Relaxed point defects in NbKO2 (P-6m2)

Each is one defect in a periodic cell, named by the atoms that it adds and removes. Nearby atoms may have rearranged, and its site needn't be the most stable one. Unless it was free, the lattice is the bulk crystal's, which may come from another functional.

K in place of one O atom (K17Nb16O31, charge -2, atomic moments summing to 0.9 μB), loosely relaxed in r2SCAN:
64
Lattice="1.5043 7.8165 -6.4364 1.5043 7.8165 6.4364 7.5214 -2.6055 -6.4364" pbc="T T T"
K 7.324 6.036 -9.544
O 9.052 6.937 -7.781
O 7.51 4.364 -7.706
O 5.992 6.958 -7.709
O 7.482 9.543 -7.729
Nb 4.467 7.844 -6.462
Nb 8.997 10.418 -6.463
Nb 4.528 2.631 -6.414
Nb 7.522 2.612 -6.439
Nb 5.998 5.226 -6.421
Nb 9.008 5.22 -6.412
Nb 7.507 7.816 -6.441
O 2.955 6.99 -5.176
O 4.452 9.568 -5.156
O 7.522 9.56 -5.154
O 9.005 12.16 -5.199
O 6.011 1.755 -5.143
O 4.492 4.352 -5.148
O 7.5 4.355 -5.119
O 5.98 6.976 -5.13
O 9.013 6.972 -5.138
K 1.987 9.264 -4.388
K 4.518 0.834 -3.27
K 5.935 3.45 -3.252
K 4.516 5.924 -3.27
K 1.488 6.169 -3.262
K 2.961 3.466 -3.185
K 7.482 6.078 -3.231
K 6.194 8.714 -3.239
K 9.063 8.738 -3.232
K 4.493 11.272 -3.234
K 7.523 11.306 -3.245
K 7.477 1.066 -3.121
K 3.61 8.355 -2.829
O 3.078 1.678 -1.362
O 7.373 4.282 -1.397
O 1.49 4.5 -1.357
O 8.969 6.985 -1.437
O 4.591 14.737 -1.359
O 4.473 4.332 -1.291
O 5.898 6.937 -1.346
O 7.536 9.641 -1.308
O 3.021 12.156 -1.301
O 6.019 12.168 -1.295
O 2.977 6.882 -1.202
O 4.584 9.626 -1.209
Nb 1.484 2.674 -0.186
Nb 8.934 5.18 -0.197
Nb 4.481 2.597 -0.009
Nb 2.991 5.207 0.028
Nb 5.99 5.204 -0.036
Nb 7.508 7.808 -0.015
Nb 3.003 10.439 0.01
Nb 4.498 13.045 -0.019
Nb 4.503 7.816 0.056
O 1.491 4.326 1.279
O 4.499 4.321 1.3
O 5.996 6.926 1.293
O 2.98 6.952 1.337
O 4.507 9.586 1.324
O 3.001 12.188 1.281
K 1.496 6.105 3.228
K 4.479 6.058 3.189
K 3.004 8.689 3.216

K in place of one O atom (K17Nb16O31, charge +2, atomic moments summing to 1 μB), loosely relaxed in r2SCAN:
64
Lattice="1.5043 7.8165 -6.4364 1.5043 7.8165 6.4364 7.5214 -2.6055 -6.4364" pbc="T T T"
K 9.075 6.804 -10.786
K 7.168 5.905 -9.353
O 9.03 6.938 -7.811
O 7.513 4.287 -7.665
O 5.95 6.981 -7.66
O 7.472 9.573 -7.69
Nb 4.534 2.62 -6.425
Nb 7.52 2.581 -6.427
Nb 3.018 5.225 -6.436
Nb 6.005 5.212 -6.4
Nb 9.02 5.204 -6.436
Nb 4.479 7.838 -6.428
Nb 7.509 7.82 -6.442
Nb 9.019 10.429 -6.437
O 6.051 1.648 -5.173
O 4.502 4.343 -5.157
O 2.933 7.034 -5.178
O 9.028 6.956 -5.195
O 4.414 9.573 -5.169
O 7.526 9.557 -5.166
O 9.065 12.24 -5.197
O 7.517 4.325 -5.14
O 5.99 6.966 -5.139
K 5.951 3.487 -3.253
K 4.509 5.988 -3.255
K 7.509 6.074 -3.267
K 6.117 8.696 -3.271
K 9.056 8.704 -3.266
K 7.506 11.243 -3.263
K 4.519 0.849 -3.238
K 2.993 3.469 -3.228
K 1.494 6.11 -3.233
K 4.518 11.29 -3.216
K 7.52 1.195 -2.98
K 3.419 8.472 -2.916
O 7.48 4.302 -1.357
O 9.017 6.958 -1.441
O 3.04 1.726 -1.321
O 4.501 4.339 -1.27
O 1.509 4.39 -1.323
O 5.957 6.948 -1.344
O 7.527 9.595 -1.319
O 3.055 12.19 -1.262
O 6.036 12.174 -1.269
O 4.542 14.752 -1.331
O 3.003 6.888 -1.234
O 4.583 9.594 -1.236
Nb 9.003 5.173 -0.167
Nb 1.533 2.639 -0.145
Nb 7.487 7.829 -0.14
Nb 4.499 2.611 0.006
Nb 3.006 5.199 0.014
Nb 6.017 5.217 -0.027
Nb 4.52 7.812 0.021
Nb 3.021 10.433 -0.009
O 1.474 4.262 1.265
O 4.515 4.341 1.283
O 6.11 6.943 1.252
O 3.004 6.951 1.283
O 4.533 9.559 1.282
O 3.015 12.185 1.27
K 1.53 6.121 3.167
K 4.446 6.086 3.172
K 3.025 8.7 3.174

Nb in place of one K atom (K15Nb17O32, charge +2), loosely relaxed in r2SCAN:
64
Lattice="1.5043 7.8165 -6.4364 1.5043 7.8165 6.4364 7.5214 -2.6055 -6.4364" pbc="T T T"
K 7.542 6.061 -9.593
K 8.999 8.685 -9.593
O 7.507 4.338 -7.706
O 9.056 6.932 -7.72
O 6.067 6.955 -7.734
O 7.509 9.548 -7.714
Nb 4.554 7.746 -6.458
Nb 9.017 10.398 -6.452
Nb 7.502 2.62 -6.434
Nb 6.021 5.199 -6.442
Nb 7.559 7.779 -6.448
O 5.996 1.744 -5.159
O 7.509 4.339 -5.159
O 4.488 4.356 -5.169
O 2.952 6.946 -5.156
O 6.013 6.92 -5.181
O 9.033 6.949 -5.163
O 7.564 9.546 -5.183
O 9.02 12.151 -5.18
O 7.365 -0.866 -5.125
O 4.934 9.476 -4.983
Nb 3.175 8.898 -4.456
K 7.507 6.055 -3.255
K 4.497 0.876 -3.228
K 3.006 3.482 -3.22
K 5.988 3.483 -3.239
K 4.474 6.131 -3.17
K 1.534 6.157 -3.167
K 9.058 8.706 -3.242
K 7.531 11.278 -3.234
K 6.14 8.607 -3.062
K 4.536 11.304 -3.142
O 4.503 4.343 -1.268
O 7.477 4.322 -1.303
O 1.508 4.413 -1.307
O 6 6.923 -1.258
O 8.968 6.921 -1.296
O 4.498 9.536 -1.295
O 7.523 9.575 -1.266
O 3.013 12.162 -1.288
O 6.011 12.165 -1.282
O 4.497 14.766 -1.281
O 2.984 1.714 -1.217
O 3.003 6.953 -1.25
Nb 1.392 2.664 -0.059
Nb 4.547 2.644 0.008
Nb 2.99 5.215 0.012
Nb 5.985 5.217 0.003
Nb 8.926 5.167 -0.047
Nb 1.505 7.81 -0.001
Nb 4.488 7.813 -0.001
Nb 7.464 7.839 -0.004
Nb 3.018 10.409 -0.018
Nb 6.005 10.425 -0.005
Nb 4.506 13.005 -0.013
O 1.468 4.3 1.275
O 4.522 4.346 1.279
O 3 6.948 1.293
O 6.002 6.952 1.28
O 4.505 9.559 1.27
O 3.018 12.171 1.26
K 1.495 6.063 3.192
K 4.522 6.083 3.209
K 3.006 8.688 3.206

Nb in place of one K atom (K15Nb17O32, charge -2, atomic moments summing to 1.6 μB), loosely relaxed in r2SCAN:
64
Lattice="1.5043 7.8165 -6.4364 1.5043 7.8165 6.4364 7.5214 -2.6055 -6.4364" pbc="T T T"
K 7.557 6.067 -9.617
K 9.044 8.775 -9.485
O 6.083 6.913 -7.755
O 7.524 4.352 -7.717
O 9.028 6.943 -7.663
O 7.505 9.54 -7.722
Nb 4.574 7.761 -6.477
Nb 9.016 10.386 -6.453
Nb 7.523 2.616 -6.45
Nb 6.036 5.194 -6.44
Nb 7.53 7.795 -6.419
O 5.99 1.8 -5.161
O 4.518 4.339 -5.155
O 3.062 6.785 -5.209
O 4.675 9.554 -5.162
O 9.036 12.101 -5.198
O 7.527 4.342 -5.126
O 6.025 6.926 -5.148
O 9.025 6.944 -5.104
O 7.524 9.542 -5.145
O 7.292 -0.421 -4.948
Nb 2.796 8.787 -4.498
K 4.552 0.843 -3.241
K 2.997 3.511 -3.206
K 5.968 3.482 -3.249
K 7.499 6.092 -3.197
K 1.562 6.212 -3.203
K 4.465 6.159 -3.173
K 5.938 8.672 -3.162
K 9.032 8.704 -3.192
K 4.481 11.196 -3.185
K 7.554 11.278 -3.243
K 6.056 13.844 -3.245
O 7.412 4.293 -1.352
O 1.497 4.507 -1.367
O 4.604 14.703 -1.353
O 3.039 1.73 -1.307
O 4.512 4.356 -1.297
O 6.001 6.942 -1.28
O 9.03 6.914 -1.254
O 7.509 9.569 -1.314
O 3.039 12.124 -1.276
O 6.04 12.121 -1.32
O 3.013 6.966 -1.227
O 4.508 9.545 -1.224
Nb 3.034 15.458 -0.09
Nb 1.518 2.605 0.012
Nb 4.536 2.611 -0.023
Nb 3 5.22 -0.006
Nb 6.017 5.209 -0.004
Nb 1.511 7.817 0.022
Nb 4.502 7.815 0.02
Nb 7.492 7.845 -0.004
Nb 3.009 10.395 0.024
Nb 6.016 10.415 0.001
Nb 4.539 12.956 -0.036
O 1.525 4.35 1.262
O 4.517 4.322 1.283
O 3.01 6.941 1.324
O 6 6.943 1.294
O 4.519 9.555 1.329
O 3.016 12.149 1.288
K 1.51 6.056 3.211
K 3.02 8.682 3.238

Nb in place of one K atom (K15Nb17O32, charge -4, atomic moments summing to 1.6 μB), loosely relaxed in r2SCAN:
64
Lattice="1.5043 7.8165 -6.4364 1.5043 7.8165 6.4364 7.5214 -2.6055 -6.4364" pbc="T T T"
K 7.601 6.05 -9.647
K 9.052 8.64 -9.612
O 6.166 6.865 -7.796
O 7.54 9.533 -7.767
O 7.528 4.35 -7.725
O 9.037 6.935 -7.669
Nb 7.519 2.625 -6.452
Nb 9.027 10.411 -6.477
Nb 6.034 5.2 -6.45
Nb 1.537 7.798 -6.363
Nb 4.51 7.802 -6.351
Nb 7.53 7.805 -6.437
O 5.998 1.756 -5.159
O 4.518 4.32 -5.162
O 7.56 9.56 -5.157
O 9.012 12.141 -5.194
O 7.26 -0.694 -5.121
O 7.525 4.345 -5.116
O 3.015 6.643 -5.15
O 6.041 6.923 -5.147
O 9.026 6.948 -5.095
O 4.78 9.695 -5.127
Nb 3.011 8.702 -4.404
K 5.959 3.444 -3.272
K 7.541 11.295 -3.265
K 4.53 0.832 -3.2
K 2.986 3.507 -3.199
K 4.477 6.133 -3.184
K 7.503 6.084 -3.183
K 1.531 6.181 -3.206
K 5.972 8.685 -3.184
K 9.034 8.711 -3.189
K 4.49 11.248 -3.188
K 6.045 13.883 -3.196
O 7.366 4.263 -1.396
O 1.503 4.524 -1.371
O 3 1.736 -1.253
O 4.503 4.376 -1.333
O 9.043 6.947 -1.255
O 5.976 6.968 -1.313
O 7.504 9.589 -1.333
O 3.004 12.114 -1.314
O 6.044 12.121 -1.336
O 4.535 14.76 -1.276
O 3.003 6.973 -1.234
O 4.504 9.547 -1.24
Nb 4.518 12.952 -0.05
Nb 4.565 2.638 -0.044
Nb 3.001 5.227 -0.005
Nb 6.009 5.224 -0.037
Nb 1.507 7.821 0.025
Nb 4.487 7.825 0.013
Nb 7.463 7.847 -0.043
Nb 3.001 10.394 0.012
Nb 6.012 10.415 -0.008
Nb 1.496 2.617 0.098
O 1.496 4.386 1.287
O 4.536 4.37 1.281
O 3.007 6.951 1.34
O 5.982 6.953 1.282
O 4.515 9.556 1.339
O 2.999 12.13 1.278
K 1.495 6.064 3.252
K 3.013 8.686 3.27

Nb in place of one K atom (K15Nb17O32, charge +1, atomic moments summing to 0.9 μB), loosely relaxed in r2SCAN:
64
Lattice="1.5043 7.8165 -6.4364 1.5043 7.8165 6.4364 7.5214 -2.6055 -6.4364" pbc="T T T"
K 7.565 6.064 -9.595
K 9.022 8.661 -9.604
O 7.503 4.34 -7.707
O 6.071 6.941 -7.736
O 9.039 6.933 -7.702
O 7.516 9.54 -7.728
Nb 4.544 7.761 -6.474
Nb 9.014 10.4 -6.454
Nb 7.503 2.622 -6.433
Nb 6.017 5.2 -6.437
Nb 9.023 5.209 -6.43
Nb 7.547 7.795 -6.438
O 6.004 1.735 -5.153
O 7.508 4.34 -5.15
O 4.491 4.36 -5.156
O 2.928 6.932 -5.162
O 6.004 6.924 -5.178
O 7.566 9.553 -5.173
O 9.014 12.148 -5.179
O 7.388 -0.91 -5.144
O 9.026 6.95 -5.145
O 4.965 9.511 -4.947
Nb 3.227 8.901 -4.459
K 7.494 6.054 -3.256
K 4.507 0.868 -3.225
K 3.004 3.488 -3.219
K 5.983 3.47 -3.239
K 4.466 6.138 -3.175
K 1.53 6.167 -3.169
K 9.056 8.71 -3.237
K 7.526 11.28 -3.235
K 4.53 11.327 -3.134
K 6.142 8.608 -3.043
O 7.469 4.315 -1.324
O 1.507 4.424 -1.312
O 4.5 4.352 -1.283
O 5.995 6.92 -1.261
O 8.957 6.918 -1.32
O 4.504 9.541 -1.278
O 7.524 9.575 -1.263
O 3.007 12.159 -1.287
O 6.014 12.163 -1.277
O 4.504 14.757 -1.3
O 2.992 1.728 -1.245
O 3.001 6.96 -1.249
Nb 1.391 2.655 -0.072
Nb 8.926 5.166 -0.07
Nb 4.547 2.637 -0.004
Nb 2.994 5.217 0.01
Nb 5.987 5.206 -0.002
Nb 4.488 7.814 0.006
Nb 7.46 7.826 -0.006
Nb 3.007 10.409 -0.009
Nb 6 10.424 0.006
Nb 4.496 13.003 -0.013
O 1.466 4.323 1.261
O 4.521 4.345 1.281
O 2.998 6.947 1.303
O 6.007 6.944 1.288
O 4.504 9.559 1.289
O 3.013 12.172 1.271
K 1.489 6.059 3.191
K 4.53 6.079 3.207
K 3.003 8.686 3.209

Nb in place of one K atom (K15Nb17O32, charge -1, atomic moments summing to 0.8 μB), loosely relaxed in r2SCAN:
64
Lattice="1.5043 7.8165 -6.4364 1.5043 7.8165 6.4364 7.5214 -2.6055 -6.4364" pbc="T T T"
K 7.67 6.053 -9.653
K 9.074 8.562 -9.628
O 6.122 6.896 -7.787
O 7.502 4.331 -7.73
O 9.035 6.935 -7.673
O 7.497 9.526 -7.712
Nb 4.49 7.679 -6.614
Nb 7.495 2.617 -6.451
Nb 6.014 5.184 -6.452
Nb 9.011 5.204 -6.426
Nb 7.51 7.79 -6.431
Nb 5.973 10.397 -6.365
Nb 8.984 10.397 -6.429
O 7.496 -0.907 -5.214
O 7.493 4.327 -5.151
O 2.963 6.948 -5.215
O 5.968 6.912 -5.208
O 7.571 9.514 -5.16
O 9.002 12.146 -5.168
O 6.018 1.717 -5.141
O 4.495 4.354 -5.142
O 9.004 6.937 -5.116
Nb 3.543 8.996 -4.607
O 5.168 9.932 -4.451
K 7.453 6.008 -3.276
K 7.449 11.248 -3.264
K 4.536 0.85 -3.219
K 5.957 3.438 -3.208
K 3.006 3.502 -3.219
K 1.556 6.22 -3.217
K 4.43 6.181 -3.192
K 9.063 8.724 -3.23
K 6.068 13.906 -3.231
K 6.218 8.493 -3.009
K 4.446 11.559 -3.006
O 2.98 1.721 -1.353
O 8.909 6.894 -1.385
O 4.405 14.693 -1.386
O 4.478 4.336 -1.276
O 7.451 4.303 -1.314
O 1.513 4.46 -1.347
O 4.504 9.549 -1.26
O 7.512 9.569 -1.26
O 6.028 12.143 -1.259
O 5.976 6.887 -1.24
O 3.001 6.965 -1.237
O 2.933 12.155 -1.239
Nb 1.377 2.651 -0.174
Nb 8.944 5.165 -0.082
Nb 2.984 5.217 0.007
Nb 5.974 5.189 0.008
Nb 4.485 7.813 0.021
Nb 7.475 7.807 -0.005
Nb 2.99 10.4 0.021
Nb 5.996 10.408 0.019
Nb 4.481 12.994 -0.007
O 1.449 4.32 1.227
O 4.505 4.405 1.277
O 2.987 6.937 1.32
O 6.021 6.932 1.302
O 4.506 9.551 1.317
O 2.997 12.172 1.301
K 1.409 6.055 3.159
K 2.982 8.67 3.195

Nb in place of one K atom (K15Nb17O32, charge -3, atomic moments summing to 0.7 μB), loosely relaxed in r2SCAN:
64
Lattice="1.5043 7.8165 -6.4364 1.5043 7.8165 6.4364 7.5214 -2.6055 -6.4364" pbc="T T T"
K 7.642 6.057 -9.646
K 9.058 8.602 -9.59
O 6.176 6.89 -7.784
O 7.539 4.339 -7.732
O 7.518 9.525 -7.726
O 9.032 6.939 -7.65
Nb 7.525 2.616 -6.46
Nb 6.048 5.168 -6.456
Nb 4.529 7.604 -6.518
Nb 1.548 7.836 -6.399
Nb 7.522 7.8 -6.408
Nb 9.006 10.413 -6.445
O 6.012 1.741 -5.159
O 4.514 4.307 -5.161
O 3.09 6.687 -5.186
O 6.041 6.859 -5.163
O 9.031 12.172 -5.187
O 7.332 -0.7 -5.148
O 7.523 4.326 -5.13
O 9.021 6.937 -5.085
O 7.524 9.561 -5.126
O 4.643 9.998 -4.991
Nb 3.156 8.709 -4.528
K 5.962 3.436 -3.251
K 7.545 11.306 -3.26
K 4.536 0.843 -3.206
K 2.993 3.495 -3.197
K 4.483 6.135 -3.172
K 7.497 6.067 -3.187
K 1.563 6.191 -3.222
K 5.965 8.692 -3.208
K 9.029 8.719 -3.199
K 6.059 13.896 -3.203
K 4.49 11.36 -3.063
O 7.376 4.253 -1.363
O 1.517 4.508 -1.37
O 3.008 1.71 -1.252
O 4.501 4.355 -1.309
O 5.989 6.967 -1.306
O 9.025 6.969 -1.293
O 7.501 9.578 -1.327
O 2.959 12.114 -1.281
O 6.048 12.117 -1.313
O 4.433 14.699 -1.344
O 3.01 6.97 -1.232
O 4.494 9.548 -1.24
Nb 1.482 2.639 0.027
Nb 4.518 2.628 0.004
Nb 3.004 5.232 0
Nb 6.014 5.219 -0.029
Nb 1.511 7.813 0.026
Nb 4.491 7.821 0.014
Nb 7.47 7.844 -0.042
Nb 2.991 10.392 0.033
Nb 6.009 10.405 -0.001
Nb 4.484 12.94 -0.046
O 1.475 4.37 1.271
O 4.547 4.398 1.283
O 3.008 6.945 1.338
O 6.004 6.954 1.28
O 4.516 9.549 1.335
O 2.994 12.14 1.298
K 1.45 6.048 3.214
K 3.007 8.679 3.259

Nb in place of one O atom (K16Nb17O31, charge +1), loosely relaxed in r2SCAN:
64
Lattice="1.5043 7.8165 -6.4364 1.5043 7.8165 6.4364 7.5214 -2.6055 -6.4364" pbc="T T T"
K 7.459 5.991 -9.545
K 9.054 9.019 -9.195
O 7.521 4.331 -7.703
O 6.034 6.932 -7.697
O 9.032 6.959 -7.72
O 7.467 9.582 -7.637
Nb 7.516 2.619 -6.472
Nb 3.04 5.224 -6.404
Nb 6.018 5.197 -6.422
Nb 9.022 5.206 -6.428
Nb 4.528 7.785 -6.444
Nb 7.522 7.809 -6.404
Nb 6.013 10.413 -6.42
Nb 9.029 10.442 -6.385
O 6.103 1.626 -5.179
O 7.525 4.298 -5.153
O 3.025 6.967 -5.161
O 4.472 9.55 -5.208
O 8.998 12.192 -5.16
O 4.532 4.309 -5.146
O 6.013 6.933 -5.137
O 9.037 6.934 -5.144
O 7.505 9.556 -5.122
Nb 7.51 -0.175 -4.852
K 4.571 0.818 -3.258
K 4.464 6.024 -3.252
K 7.498 6.036 -3.263
K 1.49 6.111 -3.269
K 6 8.679 -3.255
K 9.026 8.703 -3.278
K 3.006 3.442 -3.229
K 5.973 3.475 -3.234
K 4.5 11.282 -3.232
K 7.499 11.3 -3.245
K 3.086 8.591 -3.12
O 9.022 6.934 -1.464
O 1.479 4.414 -1.351
O 5.903 6.857 -1.372
O 7.539 9.619 -1.355
O 3.117 1.641 -1.348
O 4.495 4.317 -1.286
O 7.483 4.304 -1.294
O 2.983 6.925 -1.276
O 4.507 9.566 -1.288
O 6.017 12.155 -1.274
O 4.558 14.749 -1.283
O 3.102 12.212 -1.198
Nb 1.596 2.583 -0.237
Nb 7.409 7.79 -0.242
Nb 2.993 5.198 -0.015
Nb 5.991 5.179 -0.025
Nb 9.018 5.242 -0.032
Nb 4.481 7.797 -0.02
Nb 3.024 10.423 0.026
Nb 6.01 10.411 -0.019
O 6.022 6.934 1.204
O 1.411 4.236 1.27
O 4.483 4.344 1.279
O 3.001 6.921 1.281
O 4.542 9.529 1.274
O 3.039 12.168 1.315
K 1.551 6.122 3.224
K 4.529 6.078 3.209
K 3.05 8.658 3.173

Nb in place of one O atom (K16Nb17O31, charge -1), loosely relaxed in r2SCAN:
64
Lattice="1.5043 7.8165 -6.4364 1.5043 7.8165 6.4364 7.5214 -2.6055 -6.4364" pbc="T T T"
K 7.538 6.019 -9.555
K 9.067 9.018 -9.228
O 7.526 4.355 -7.701
O 6.055 6.948 -7.707
O 9.048 6.964 -7.698
O 7.47 9.581 -7.635
Nb 4.527 2.605 -6.439
Nb 7.474 2.638 -6.414
Nb 3.049 5.217 -6.417
Nb 6.026 5.217 -6.422
Nb 4.535 7.791 -6.437
Nb 7.531 7.815 -6.394
Nb 6.013 10.414 -6.4
Nb 9.041 10.427 -6.387
O 3.021 6.941 -5.165
O 4.529 9.533 -5.176
O 9.021 12.176 -5.163
O 4.517 4.351 -5.145
O 7.542 4.357 -5.138
O 6.022 6.939 -5.117
O 9.056 6.937 -5.122
O 7.518 9.556 -5.101
Nb 7.071 -0.005 -4.985
O 6.016 2.022 -4.986
K 4.396 6.04 -3.277
K 7.511 6.045 -3.265
K 9.059 8.715 -3.271
K 4.558 0.865 -3.24
K 2.999 3.433 -3.194
K 1.484 6.109 -3.233
K 3.058 8.649 -3.208
K 5.989 8.687 -3.233
K 4.481 11.276 -3.236
K 7.518 11.327 -3.245
K 6.107 13.912 -3.249
K 5.958 3.607 -3.147
O 9.156 6.868 -1.528
O 5.774 6.787 -1.432
O 7.56 9.674 -1.371
O 3.118 1.656 -1.314
O 4.45 4.312 -1.256
O 7.509 4.266 -1.312
O 1.458 4.383 -1.291
O 2.969 6.927 -1.265
O 4.506 9.571 -1.291
O 6.034 12.171 -1.297
O 4.589 14.727 -1.305
O 3.108 12.19 -1.199
Nb 7.475 7.695 -0.544
Nb 1.55 2.529 -0.117
Nb 2.966 5.181 0.021
Nb 6.007 5.165 -0.04
Nb 1.514 7.814 0.02
Nb 4.509 7.797 -0.03
Nb 3.039 10.416 0.03
O 6.2 6.972 1.146
O 1.321 4.21 1.335
O 4.484 4.347 1.311
O 3.026 6.915 1.298
O 4.553 9.534 1.273
O 3.055 12.164 1.323
K 1.561 6.116 3.221
K 3.115 8.632 3.162
Nb 1.519 7.809 6.401

Nb in place of one O atom (K16Nb17O31, charge -3), relaxed in r2SCAN:
64
Lattice="1.5043 7.8165 -6.4364 1.5043 7.8165 6.4364 7.5214 -2.6055 -6.4364" pbc="T T T"
Nb 9.024 5.219 -12.85
K 7.489 6.018 -9.648
K 9.058 9.102 -9.263
O 7.518 4.363 -7.723
O 6.065 6.913 -7.729
O 9.042 6.979 -7.718
O 7.496 9.575 -7.632
Nb 4.557 7.775 -6.476
Nb 4.533 2.594 -6.434
Nb 7.518 2.642 -6.392
Nb 3.044 5.209 -6.409
Nb 6.023 5.207 -6.435
Nb 9.017 5.226 -6.431
Nb 7.536 7.807 -6.403
Nb 6.025 10.398 -6.423
Nb 9.034 10.422 -6.372
O 3.039 6.933 -5.161
O 4.567 9.493 -5.235
O 4.52 4.339 -5.136
O 7.519 4.393 -5.141
O 6.017 6.935 -5.125
O 9.049 6.941 -5.108
O 7.518 9.536 -5.086
O 8.981 12.143 -5.135
Nb 7.54 0.075 -5.001
O 6.04 1.969 -5.025
K 4.655 0.768 -3.348
K 4.388 6.025 -3.272
K 7.445 6.065 -3.252
K 4.445 11.263 -3.288
K 3.005 3.422 -3.191
K 5.952 3.577 -3.165
K 1.472 6.12 -3.24
K 3.087 8.624 -3.207
K 6 8.684 -3.2
K 9.03 8.69 -3.215
K 7.495 11.295 -3.212
K 6.043 13.876 -3.246
O 9.018 6.797 -1.521
O 3.278 1.586 -1.421
O 5.766 6.811 -1.44
O 4.451 4.311 -1.281
O 7.471 4.273 -1.285
O 1.455 4.415 -1.317
O 2.939 6.936 -1.294
O 4.508 9.582 -1.292
O 7.554 9.619 -1.314
O 6.019 12.15 -1.301
O 4.594 14.708 -1.299
O 3.101 12.196 -1.195
Nb 1.567 2.44 -0.281
Nb 7.455 7.668 -0.262
Nb 2.953 5.195 0.022
Nb 5.969 5.169 -0.041
Nb 4.464 7.794 -0.048
Nb 3.03 10.422 0.03
O 5.94 6.899 1.163
O 4.478 4.328 1.301
O 3.007 6.963 1.29
O 4.539 9.535 1.28
O 3.046 12.153 1.348
O 1.448 4.613 1.471
K 3.124 8.656 3.188
K 1.541 6.265 3.298

Nb in place of one O atom (K16Nb17O31, charge -2, atomic moments summing to 0.9 μB), loosely relaxed in r2SCAN:
64
Lattice="1.5043 7.8165 -6.4364 1.5043 7.8165 6.4364 7.5214 -2.6055 -6.4364" pbc="T T T"
K 7.468 6.016 -9.642
K 9.069 9.05 -9.222
O 7.524 4.362 -7.718
O 6.054 6.916 -7.716
O 9.038 6.974 -7.707
O 7.489 9.577 -7.633
Nb 4.538 7.783 -6.473
Nb 7.5 -2.578 -6.424
Nb 7.546 2.645 -6.426
Nb 3.042 5.217 -6.4
Nb 6.021 5.205 -6.432
Nb 9.017 5.227 -6.427
Nb 7.527 7.81 -6.4
Nb 6.015 10.407 -6.429
Nb 9.028 10.429 -6.372
O 4.506 9.526 -5.253
O 3.035 6.948 -5.16
O 6.086 1.748 -5.143
O 4.535 4.315 -5.135
O 7.51 4.364 -5.146
O 6.007 6.938 -5.129
O 9.04 6.942 -5.112
O 7.504 9.546 -5.094
O 8.98 12.152 -5.138
Nb 7.664 0.044 -4.956
K 4.652 0.767 -3.322
K 4.425 6.023 -3.254
K 7.439 6.05 -3.259
K 1.481 6.135 -3.255
K 4.476 11.28 -3.268
K 3.009 3.434 -3.203
K 5.969 3.489 -3.214
K 3.087 8.604 -3.169
K 5.991 8.687 -3.22
K 9.017 8.7 -3.234
K 7.498 11.301 -3.216
K 6.026 13.88 -3.235
O 8.955 6.843 -1.505
O 3.262 1.59 -1.421
O 5.839 6.839 -1.4
O 4.478 4.317 -1.293
O 7.461 4.287 -1.283
O 1.466 4.44 -1.343
O 2.955 6.936 -1.287
O 4.507 9.582 -1.288
O 7.55 9.617 -1.326
O 6.018 12.151 -1.288
O 4.578 14.718 -1.292
O 3.105 12.204 -1.188
Nb 1.559 2.479 -0.36
Nb 7.411 7.733 -0.188
Nb 2.968 5.201 0.015
Nb 5.974 5.177 -0.027
Nb 4.46 7.799 -0.037
Nb 3.027 10.427 0.036
Nb 6.031 10.407 -0.012
O 5.926 6.913 1.193
O 4.48 4.333 1.293
O 3.003 6.966 1.291
O 4.546 9.535 1.284
O 3.043 12.161 1.345
O 1.459 4.611 1.464
K 3.092 8.668 3.191
K 1.535 6.252 3.303

O in place of one K atom (K15Nb16O33, charge -1), relaxed in r2SCAN:
64
Lattice="1.5043 7.8165 -6.4364 1.5043 7.8165 6.4364 7.5214 -2.6055 -6.4364" pbc="T T T"
K 7.8 6.078 -9.657
K 9.171 8.423 -9.657
O 7.532 4.351 -7.688
O 6.055 6.926 -7.74
O 7.563 9.535 -7.732
O 9.026 6.95 -7.565
Nb 4.512 7.825 -6.512
Nb 4.53 2.616 -6.385
Nb 7.528 2.609 -6.436
Nb 6.024 5.216 -6.436
Nb 7.518 7.819 -6.412
Nb 9.033 10.425 -6.443
O 7.52 -0.871 -5.312
O 3.005 6.951 -5.312
O 4.529 9.564 -5.319
O 5.979 6.968 -5.182
O 7.487 9.567 -5.166
O 9.039 12.168 -5.193
O 6.055 1.718 -5.148
O 7.507 4.336 -5.129
O 4.514 4.39 -5.148
O 8.998 6.967 -5.077
K 4.584 0.822 -3.22
K 5.992 3.461 -3.22
K 3.003 3.561 -3.22
K 7.425 6.102 -3.221
K 1.641 6.323 -3.221
K 4.356 6.34 -3.221
O 2.987 8.683 -3.222
K 5.748 8.706 -3.221
K 8.992 8.762 -3.221
K 4.394 11.049 -3.222
K 7.542 11.303 -3.222
K 6.067 13.829 -3.222
O 3.036 1.755 -1.376
O 8.998 6.967 -1.366
O 4.514 14.735 -1.365
O 7.51 4.337 -1.311
O 1.503 4.389 -1.303
O 4.517 4.393 -1.296
O 5.982 6.97 -1.259
O 7.485 9.568 -1.277
O 3.008 12.121 -1.258
O 6.01 12.125 -1.277
O 3.008 6.95 -1.129
O 4.525 9.561 -1.122
Nb 1.512 2.599 -0.076
Nb 4.528 2.614 -0.059
Nb 3.01 5.206 0.025
Nb 6.025 5.217 -0.007
Nb 7.522 7.82 -0.03
Nb 4.517 13.026 -0.031
Nb 1.515 7.824 0.066
Nb 4.512 7.823 0.069
Nb 3.015 10.417 0.07
O 1.5 4.302 1.253
O 4.507 4.309 1.27
O 6.057 6.928 1.296
O 3.01 12.208 1.296
O 3.01 6.918 1.358
O 4.541 9.572 1.369
K 1.476 5.986 3.215
K 2.998 8.68 3.215
Nb 1.519 7.825 6.363
